Relaxed structures from a DFT study of a vacancy of O next to a vacancy of O in In2O3 (Ia-3)

They can include metastable forms and reference structures, such as a clean host or a free molecule. Learned potentials proposed many of the starting structures, and made any amorphous part.

A periodic cell (In64O94, charge +2), relaxed in r2SCAN:
158
Lattice="-10.1569 0 10.1569 -10.1569 0 -10.1569 0 -10.1569 -10.1569" pbc="T T T"
O -8.949 -9.053 -16.81
O -11.727 -8.952 -16.355
In -10.157 -7.618 -15.58
In -7.617 -9.813 -15.229
O -13.648 -8.958 -14.093
O -9.048 -8.574 -14.021
O -11.267 -6.661 -14.021
O -6.27 -9.037 -13.661
In -9.812 -10.132 -12.655
In -12.69 -7.614 -12.671
In -7.625 -7.621 -12.67
In -10.502 -5.104 -12.655
O -11.347 -9.03 -11.546
O -8.968 -6.205 -11.542
O -14.146 -8.608 -11.362
O -3.961 -8.59 -11.378
O -6.168 -6.627 -11.362
O -8.57 -8.957 -11.267
O -11.745 -6.278 -11.269
O -11.28 -3.511 -11.346
In -10.159 -7.619 -10.313
In -12.782 -9.879 -10.212
In -2.535 -9.811 -10.165
In -7.531 -5.355 -10.211
In -12.712 -4.729 -10.169
In -15.238 -7.601 -9.836
In -5.077 -7.634 -9.836
In -10.176 -2.537 -9.823
O -16.754 -8.972 -9.043
O -6.658 -8.953 -9.032
O -1.122 -8.582 -8.959
O -13.658 -6.282 -9.032
O -3.561 -6.263 -9.042
O -8.643 -4.035 -9.006
O -14.127 -3.509 -8.965
O -11.726 -1.186 -9.035
O -13.93 -9.027 -8.602
O -3.89 -9.037 -8.602
O -16.425 -6.199 -8.602
O -6.385 -6.209 -8.602
O -11.386 -3.931 -8.58
O -8.959 -1.169 -8.589
In -17.768 -7.619 -7.62
In -2.546 -7.617 -7.62
In -14.911 -5.053 -7.626
In -4.744 -5.08 -7.616
In -12.718 -2.51 -7.616
In -7.608 -2.545 -7.616
In -10.498 -0.002 -7.615
In -7.529 -7.678 -7.547
In -12.787 -7.558 -7.548
In -9.911 -4.952 -7.51
O -1.208 -6.183 -6.653
O -6.287 -3.977 -6.666
O -8.931 -9.044 -6.64
O -11.383 -6.191 -6.64
O -16.438 -3.972 -6.636
O -14.033 -1.106 -6.636
O -11.694 -8.967 -6.354
O -8.621 -6.268 -6.354
O -16.336 -8.592 -6.284
O -6.154 -8.619 -6.252
O -14.162 -6.616 -6.252
O -3.978 -6.644 -6.283
O -11.27 -1.568 -6.26
O -18.745 -6.284 -6.197
O -13.669 -3.872 -6.196
O -3.516 -3.877 -6.194
O -9.036 -3.476 -6.245
O -6.641 -1.203 -6.194
In -10.157 -7.618 -5.436
In -15.236 -2.539 -5.417
In -5.079 -2.54 -5.422
In -2.54 -5.423 -5.072
In -17.786 -4.747 -5.071
In -7.619 -4.734 -5.088
In -12.686 -0.331 -5.071
In -7.592 -9.841 -5.045
In -12.722 -5.394 -5.046
In -15.256 -7.62 -4.717
In -5.059 -7.615 -4.717
In -10.154 -2.498 -4.697
O -13.635 -8.947 -4.006
O -6.681 -6.289 -4.005
O -11.716 -3.868 -3.96
O -9.046 -8.592 -3.902
O -11.269 -6.644 -3.902
O -16.825 -6.277 -3.936
O -1.571 -3.898 -3.942
O -16.358 -3.508 -3.885
O -6.199 -3.515 -3.896
O -14.114 -1.57 -3.884
O -3.959 -1.563 -3.895
O -8.587 -1.181 -3.942
O -6.278 -9.034 -3.507
O -14.036 -6.201 -3.508
O -3.888 -6.198 -3.505
O -19.112 -4.005 -3.465
O -8.959 -3.966 -3.517
O -11.359 -1.074 -3.466
In -15.562 -5.066 -2.565
In -5.432 -5.074 -2.552
In -14.91 -0.012 -2.565
In -4.726 -0.005 -2.552
In -12.685 -7.619 -2.544
In -7.63 -7.616 -2.544
In -10.496 -5.075 -2.534
In -17.776 -2.529 -2.55
In -12.696 -2.549 -2.55
In -7.614 -2.538 -2.543
In -2.544 -2.541 -2.543
O -11.35 -9.036 -1.573
O -8.965 -6.2 -1.573
O -14.035 -3.968 -1.574
O -3.89 -3.961 -1.579
O -16.436 -1.11 -1.574
O -6.268 -1.118 -1.579
O -6.197 -6.645 -1.22
O -11.276 -3.498 -1.192
O -19.196 -1.581 -1.191
O -9.034 -1.567 -1.189
O -8.584 -8.966 -1.115
O -11.731 -6.27 -1.116
O -6.656 -3.882 -1.123
O -16.786 -3.841 -1.131
O -13.685 -1.237 -1.131
O -3.502 -1.196 -1.123
In -5.079 -2.539 -0.358
In -10.157 -7.618 -0.339
In -15.235 -2.539 -0.348
In -7.623 -5.424 -0.008
In -12.702 -4.733 -0.003
In -17.77 -0.346 -0.003
In -7.603 -0.35 -0.012
In -10.138 -2.542 0.334
O -8.589 -3.892 1.122
O -9.036 -6.653 1.198
O -14.118 -3.498 1.198
O -16.354 -1.581 1.197
O -6.188 -1.569 1.192
O -11.672 -1.044 1.151
O -11.356 -3.909 1.567
O -8.929 -1.147 1.577
In -9.816 -5.077 2.542
In -7.597 -2.567 2.541
In -12.706 -2.534 2.541
In -15.57 0.001 2.541
In -5.404 -0.025 2.531
In -10.405 -0.126 2.646
O -14.028 -1.103 3.49
O -9.044 -3.511 3.898
O -11.278 -1.602 3.911
O -6.646 -1.205 3.961
In -12.696 -0.345 5.069
In -10.161 -2.581 5.46
O -8.599 -1.211 6.198
O -11.356 -1.113 6.64
In -9.818 -0.004 7.623
